Relaxed structures from a DFT study of interstitial O in amorphous In-Zn oxide (In:Zn = 2:1)

They can include metastable forms and reference structures, such as a clean host or a free molecule. Learned potentials proposed many of the starting structures, and made any amorphous part.

A periodic cell (In48O97Zn24, charge -1, net moment 1 μB), relaxed in HSE06:
169
Lattice="13.0218 0 0 0 13.0218 0 0 0 13.0218" pbc="T T T"
In 0.85 1.72 0.159
O 3.717 5.079 0.22
O 5.3 2.165 0.28
O 2.137 7.599 0.293
In 13.003 7.68 0.282
Zn 3.406 9.083 0.518
O 2.894 1.022 0.589
O 10.934 8.064 0.58
O 2.494 10.766 0.554
Zn 9.93 6.347 0.795
Zn 12.772 4.745 0.89
In 5.554 6.09 0.91
In 7.176 2.757 1.05
Zn 7.267 8.947 0.954
O 0.459 12.829 0.953
O 10.848 4.453 1.086
O 6.474 12.358 1.142
O 7.428 7.053 1.218
O 5.241 9.455 1.273
O 10.331 0.135 1.473
O 0.795 3.275 1.476
In 8.513 11.911 1.476
O 11.596 10.403 1.566
In 2.427 12.327 1.849
O 0.301 6.405 1.944
In 4.062 2.043 2.036
O 8.508 9.916 2.166
In 2.361 6.936 2.285
In 12.116 12.183 2.405
O 8.61 2.906 2.536
In 10.501 8.827 2.547
O 4.404 6.735 2.607
O 9.961 6.611 2.706
O 6.442 4.872 2.827
O 6.026 1.97 2.88
O 2.704 8.969 2.892
O 3.802 0.154 3.136
Zn 9.597 1.091 3.116
O 3.255 3.649 3.051
In 10.314 4.205 3.125
In 7.905 6.472 3.211
In 5.994 12.816 3.217
In 4.838 8.887 3.295
O 1.092 11.648 3.365
O 8.132 12.8 3.375
In 1.225 3.482 3.632
O 12.366 8.586 3.704
In 4.625 4.935 3.841
O 1.048 1.42 3.854
O 5.827 10.743 3.868
O 12.306 4.514 3.965
In 12.706 6.548 3.962
O 6.803 8.082 3.966
In 1.093 9.734 4.054
O 11.305 12.882 4.09
O 10.573 2.399 4.192
In 7.286 3.277 4.169
O 1.808 6.461 4.241
In 7.894 10.073 4.315
O 9.645 8.924 4.416
O 8.759 4.925 4.456
Zn 12.307 1.462 4.57
Zn 2.315 0.105 4.662
O 5.452 3.55 5.373
O 4.721 6.24 5.44
O 4.352 8.881 5.412
O 5.801 12.969 5.428
O 8.92 11.434 5.637
O 8.034 2.06 5.738
O 1.434 4.106 5.655
O 11.496 6.625 5.736
In 11.222 8.741 5.743
Zn 10.875 11.871 5.68
Zn 7.772 0.04 5.832
In 2.829 7.403 5.817
O 1.325 8.818 5.892
O 12.291 10.529 5.876
In 4.892 10.977 5.88
Zn 4.955 1.68 5.964
In 6.207 7.805 5.993
O 2.788 11.542 5.955
O 3.062 1.265 6.114
Zn 9.53 5.911 6.068
In 10.121 2.342 6.271
O 12.314 2.433 6.326
In 12.526 4.595 6.425
O 6.814 9.816 6.353
O 7.771 6.557 6.592
Zn 2.058 2.737 6.808
O 10.703 0.364 6.905
O 10.425 4.375 6.966
In 4.837 4.934 7.012
In 1.047 10.476 7.16
O 9.914 8.963 7.347
Zn 7.351 2.71 7.541
In 8.473 10.563 7.536
Zn 2.787 12.907 7.46
Zn 12.696 1.053 7.583
O 3.072 6.35 7.59
O 5.709 1.753 7.826
O 3.577 3.592 7.919
O 0.867 12.513 7.866
O 7.8 12.661 7.868
O 5.586 7.557 8.069
O 4.963 11.172 8.074
O 9.133 2.341 8.255
O 6.401 4.411 8.325
O 0.253 5.233 8.254
O 1.212 2.318 8.597
In 7.299 6.392 8.629
O 2.377 9.511 8.648
Zn 5.808 9.468 8.581
In 9.739 0.279 8.768
In 5.916 12.936 8.765
In 2.196 4.78 8.908
O 12.64 10.295 8.878
In 9.758 4.203 9.021
O 9.321 6.213 9.114
In 10.835 9.25 9.124
O 9.883 11.188 9.14
O 3.601 0.053 9.225
Zn 5.006 2.975 9.192
In 3.604 7.525 9.264
O 7.474 9.956 9.299
O 11.798 0.914 9.392
In 12.931 12.219 9.804
Zn 2.509 1.556 9.884
O 12.066 7.751 9.855
In 3.532 10.984 9.89
In 0.791 9.026 10.095
O 3.773 5.593 10.224
In 12.666 5.832 10.19
O 4.601 9.113 10.204
In 12.844 2.576 10.309
O 11.366 4.106 10.35
O 1.733 7.221 10.345
O 6.309 0.864 10.569
O 8.505 3.641 10.653
O 1.233 4.259 10.715
O 7.184 6.915 10.689
O 1.56 11.141 10.659
O 9.132 0.252 10.751
O 4.031 2.532 10.802
Zn 9.289 7.214 10.828
In 8.486 10.856 10.84
Zn 7.927 1.783 11.018
O 9.816 9.08 11.003
O 1.111 1.111 11.195
Zn 6.108 8.429 11.299
Zn 7.628 5.183 11.539
O 4.525 11.776 11.637
O 11.928 11.865 11.695
In 4.663 0.767 11.896
In 2.364 5.864 11.875
O 9.473 5.735 12.106
O 13 9.37 12.122
In 10.169 3.643 12.243
Zn 4.643 3.781 12.185
O 7.071 9.866 12.215
O 11.745 2.106 12.263
O 0.041 5.893 12.302
In 10.476 0.364 12.376
In 10.958 9.984 12.577
In 0.79 11.273 12.562
O 9.385 11.4 12.656
O 8.75 2.097 12.826
O 4.891 7.787 12.763
O 6.463 4.478 12.871
Zn 5.668 11.033 13.005

A periodic cell (In48O97Zn24, charge -2), relaxed in r2SCAN:
169
Lattice="13.0218 0 0 0 13.0218 0 0 0 13.0218" pbc="T T T"
Zn 5.662 11.05 0.03
In 0.87 1.693 0.113
In 12.977 7.619 0.222
O 5.326 2.128 0.292
O 3.743 4.973 0.309
O 2.111 7.66 0.308
Zn 3.6 9.025 0.377
O 2.931 0.984 0.539
O 10.903 8.095 0.599
O 2.532 10.652 0.565
Zn 12.795 4.679 0.805
Zn 10.052 6.311 0.78
In 5.563 6.106 0.903
O 0.521 12.799 0.942
In 7.2 2.741 1.048
Zn 7.204 8.983 0.99
O 10.843 4.398 1.109
O 6.48 12.42 1.134
O 7.407 7.095 1.214
O 5.243 9.555 1.335
O 10.341 0.152 1.481
O 0.799 3.24 1.462
In 8.513 11.938 1.475
O 11.636 10.43 1.566
In 2.492 12.254 1.826
O 0.296 6.358 1.898
In 4.05 2.047 2.027
O 8.502 9.936 2.165
In 2.321 7.01 2.303
In 12.149 12.229 2.401
In 10.49 8.857 2.541
O 8.605 2.873 2.561
O 4.381 6.787 2.592
O 10.01 6.591 2.709
O 6.441 4.896 2.823
O 6.011 1.986 2.904
O 3.796 0.157 3.139
Zn 9.601 1.079 3.147
O 3.249 3.639 3.062
In 10.301 4.191 3.129
O 2.649 8.982 3.054
In 7.925 6.498 3.195
In 5.991 12.843 3.237
In 4.804 8.949 3.298
O 1.119 11.701 3.383
O 8.137 12.794 3.401
In 1.219 3.511 3.626
O 12.348 8.583 3.696
In 4.602 4.968 3.816
O 1.034 1.435 3.854
In 12.641 6.528 3.898
O 6.802 8.115 3.945
O 5.826 10.789 3.907
O 12.293 4.487 3.986
In 1.021 9.797 4.128
O 11.3 12.901 4.091
O 10.567 2.392 4.215
In 7.262 3.297 4.183
O 1.764 6.397 4.222
In 7.894 10.099 4.315
O 9.64 8.92 4.425
O 8.746 4.936 4.462
Zn 2.283 0.109 4.648
Zn 12.31 1.486 4.585
O 5.425 3.576 5.384
O 4.71 6.27 5.419
O 4.344 8.907 5.444
O 5.798 13.005 5.465
O 8.939 11.456 5.642
O 8.015 2.063 5.749
O 1.449 4.107 5.664
O 11.484 6.611 5.725
In 11.261 8.737 5.732
Zn 10.883 11.876 5.669
In 2.794 7.412 5.755
O 12.332 10.566 5.797
Zn 7.772 0.049 5.85
O 1.243 8.776 5.941
In 4.89 10.998 5.902
Zn 4.948 1.715 5.976
In 6.207 7.815 5.966
O 2.765 11.543 5.966
O 3.059 1.27 6.098
Zn 9.536 5.933 6.059
In 10.114 2.343 6.289
O 12.309 2.442 6.346
In 12.534 4.617 6.433
O 6.83 9.826 6.358
O 7.793 6.588 6.586
Zn 2.063 2.749 6.82
O 10.716 0.348 6.907
O 10.407 4.388 6.96
In 4.792 4.969 7.021
In 1.046 10.488 7.176
O 9.965 8.973 7.332
Zn 7.343 2.74 7.544
O 3.014 6.335 7.537
In 8.5 10.549 7.533
Zn 2.789 12.932 7.457
Zn 12.705 1.045 7.578
O 5.699 1.789 7.846
O 3.563 3.591 7.947
O 0.887 12.528 7.883
O 7.799 12.643 7.878
O 5.575 7.554 8.033
O 4.985 11.163 8.089
O 9.118 2.325 8.254
O 6.406 4.429 8.307
O 0.248 5.218 8.282
O 1.226 2.29 8.581
In 7.31 6.419 8.629
O 2.398 9.486 8.617
Zn 5.842 9.464 8.579
In 9.75 0.265 8.78
In 5.911 12.963 8.769
O 12.654 10.326 8.884
In 9.72 4.217 9.005
In 2.189 4.776 8.994
O 9.345 6.252 9.123
In 3.602 7.585 9.118
In 10.858 9.232 9.142
O 3.616 0.055 9.221
Zn 5.023 3.044 9.216
O 9.879 11.17 9.168
O 7.538 9.817 9.276
O 11.793 0.911 9.389
O 12.147 7.732 9.766
Zn 2.529 1.567 9.866
In 3.558 10.979 9.891
In 12.991 12.259 9.858
O 3.908 5.603 10.084
In 0.818 9.006 10.079
In 12.669 5.79 10.248
O 4.614 9.119 10.174
In 12.844 2.576 10.292
O 11.307 4.055 10.33
O 1.821 7.212 10.407
O 6.31 0.84 10.601
O 8.439 3.648 10.621
O 7.182 6.907 10.694
O 1.594 11.089 10.679
O 9.12 0.267 10.752
O 4.031 2.538 10.804
O 1.154 4.229 10.755
In 8.449 10.798 10.847
Zn 9.266 7.201 10.87
Zn 7.916 1.795 11.006
O 9.828 9.049 11.016
O 1.12 1.024 11.138
Zn 6.03 8.35 11.344
Zn 7.585 5.17 11.529
O 4.528 11.743 11.653
O 11.943 11.859 11.723
In 4.64 0.743 11.909
In 3.013 6.275 11.894
O 9.412 5.717 12.138
O 12.974 9.331 12.084
Zn 4.654 3.713 12.234
In 10.189 3.664 12.225
O 7.013 9.829 12.206
O 11.792 2.093 12.268
O 12.518 5.871 12.318
In 10.471 0.378 12.371
O 4.698 7.518 12.527
In 10.954 9.996 12.583
In 0.808 11.189 12.596
O 9.362 11.4 12.649
O 8.784 2.093 12.807
O 6.471 4.45 12.885

A periodic cell (In48O97Zn24, charge -2), relaxed in HSE06:
169
Lattice="13.0218 0 0 0 13.0218 0 0 0 13.0218" pbc="T T T"
Zn 5.639 11.02 0.025
In 0.88 1.699 0.149
In 12.979 7.613 0.214
O 5.313 2.133 0.333
O 3.692 4.988 0.275
O 2.095 7.647 0.323
Zn 3.556 9.023 0.419
O 2.916 0.994 0.599
O 10.928 8.098 0.589
O 2.518 10.676 0.585
Zn 12.779 4.689 0.833
Zn 10.067 6.318 0.785
In 5.5 6.114 0.876
O 0.498 12.798 0.939
Zn 7.175 8.959 1.006
In 7.172 2.816 1.087
O 10.827 4.414 1.141
O 6.469 12.395 1.111
O 7.333 7.068 1.206
O 5.22 9.536 1.344
O 10.329 0.126 1.433
In 8.505 11.914 1.396
O 0.784 3.242 1.49
O 11.591 10.431 1.553
In 2.463 12.27 1.842
O 0.29 6.369 1.908
In 4.054 2.018 2.071
O 8.491 9.929 2.123
In 2.315 6.99 2.308
In 12.135 12.201 2.388
In 10.475 8.854 2.529
O 8.59 2.843 2.594
O 4.367 6.749 2.59
O 9.939 6.67 2.695
O 6.439 4.848 2.822
O 6.01 1.961 2.929
O 2.667 8.959 3.038
O 3.806 0.123 3.145
Zn 9.588 1.035 3.138
O 3.252 3.62 3.081
In 10.293 4.144 3.143
In 7.886 6.477 3.162
In 6.018 12.827 3.225
In 4.818 8.942 3.303
O 8.15 12.71 3.337
O 1.092 11.665 3.359
In 1.212 3.485 3.632
O 12.348 8.577 3.689
In 4.613 4.946 3.819
O 1.042 1.419 3.877
In 12.648 6.527 3.91
O 6.815 8.114 3.935
O 5.839 10.787 3.906
O 12.276 4.491 3.982
In 1.029 9.77 4.094
O 11.293 12.876 4.069
O 10.558 2.356 4.222
In 7.266 3.284 4.204
O 1.754 6.424 4.231
In 7.906 10.16 4.289
O 8.751 4.936 4.431
O 9.671 9.05 4.41
Zn 12.305 1.452 4.59
Zn 2.329 0.118 4.665
O 5.442 3.587 5.395
O 4.714 6.272 5.397
O 4.364 8.911 5.427
O 5.81 13.004 5.461
O 1.418 4.093 5.652
O 11.476 6.634 5.709
In 2.811 7.434 5.734
In 11.251 8.75 5.716
O 8.908 11.488 5.673
Zn 10.867 11.874 5.671
O 8.017 2.064 5.765
O 12.324 10.559 5.821
Zn 7.747 0.062 5.941
In 6.23 7.825 5.949
O 1.291 8.821 5.917
In 4.909 11.004 5.899
Zn 4.97 1.721 5.995
Zn 9.538 5.917 6.042
O 2.802 11.559 5.963
O 3.082 1.286 6.117
In 10.12 2.323 6.298
O 12.305 2.422 6.345
In 12.524 4.595 6.43
O 6.828 9.832 6.355
O 7.805 6.604 6.578
Zn 2.079 2.763 6.823
O 10.711 0.336 6.934
O 10.416 4.376 6.948
In 4.798 5.016 7.017
In 1.043 10.497 7.163
O 9.992 9.022 7.334
O 3.005 6.373 7.513
In 8.494 10.547 7.542
Zn 2.806 12.932 7.461
Zn 12.734 1.057 7.6
Zn 7.349 2.762 7.562
O 5.714 1.794 7.879
O 3.564 3.646 7.93
O 0.906 12.514 7.878
O 7.797 12.63 7.942
O 5.568 7.533 8
O 5.006 11.183 8.093
O 9.132 2.33 8.239
O 6.397 4.46 8.286
O 0.236 5.226 8.264
Zn 5.836 9.461 8.539
O 1.252 2.292 8.592
In 7.318 6.432 8.613
O 2.381 9.515 8.617
In 9.768 0.262 8.806
In 5.908 12.978 8.806
O 12.647 10.339 8.896
In 9.729 4.202 9.005
In 2.174 4.81 8.964
O 9.344 6.228 9.101
In 3.586 7.604 9.096
In 10.868 9.238 9.14
O 3.626 0.05 9.229
Zn 5.01 3.098 9.197
O 7.56 9.686 9.234
O 9.821 11.162 9.237
O 11.854 0.903 9.394
O 12.161 7.734 9.751
Zn 2.55 1.569 9.895
In 3.562 10.986 9.889
In 13.018 12.254 9.85
O 3.874 5.632 10.056
In 0.812 9.022 10.077
O 4.612 9.124 10.133
In 12.656 5.788 10.238
In 12.862 2.583 10.31
O 11.307 4.048 10.336
O 1.832 7.258 10.403
O 8.406 3.679 10.578
O 6.381 0.756 10.654
O 1.15 4.26 10.716
O 7.18 6.886 10.674
O 1.602 11.102 10.681
O 9.297 0.505 10.764
O 4.093 2.509 10.806
In 8.422 10.603 10.849
Zn 9.272 7.143 10.851
Zn 7.93 1.833 11.04
O 9.864 8.988 11.017
O 1.14 1.074 11.178
Zn 5.993 8.302 11.316
Zn 7.57 5.156 11.538
O 4.505 11.753 11.663
O 11.975 11.852 11.72
In 4.719 0.733 11.938
In 2.99 6.291 11.869
O 12.985 9.336 12.091
In 10.184 3.664 12.239
O 9.405 5.695 12.156
O 6.977 9.777 12.201
O 11.816 2.127 12.298
Zn 4.616 3.695 12.262
O 12.536 5.869 12.313
In 10.558 0.373 12.361
O 4.655 7.524 12.513
In 10.966 9.996 12.573
In 0.822 11.194 12.591
O 9.35 11.386 12.56
O 8.728 2.215 12.847
O 6.421 4.47 12.887
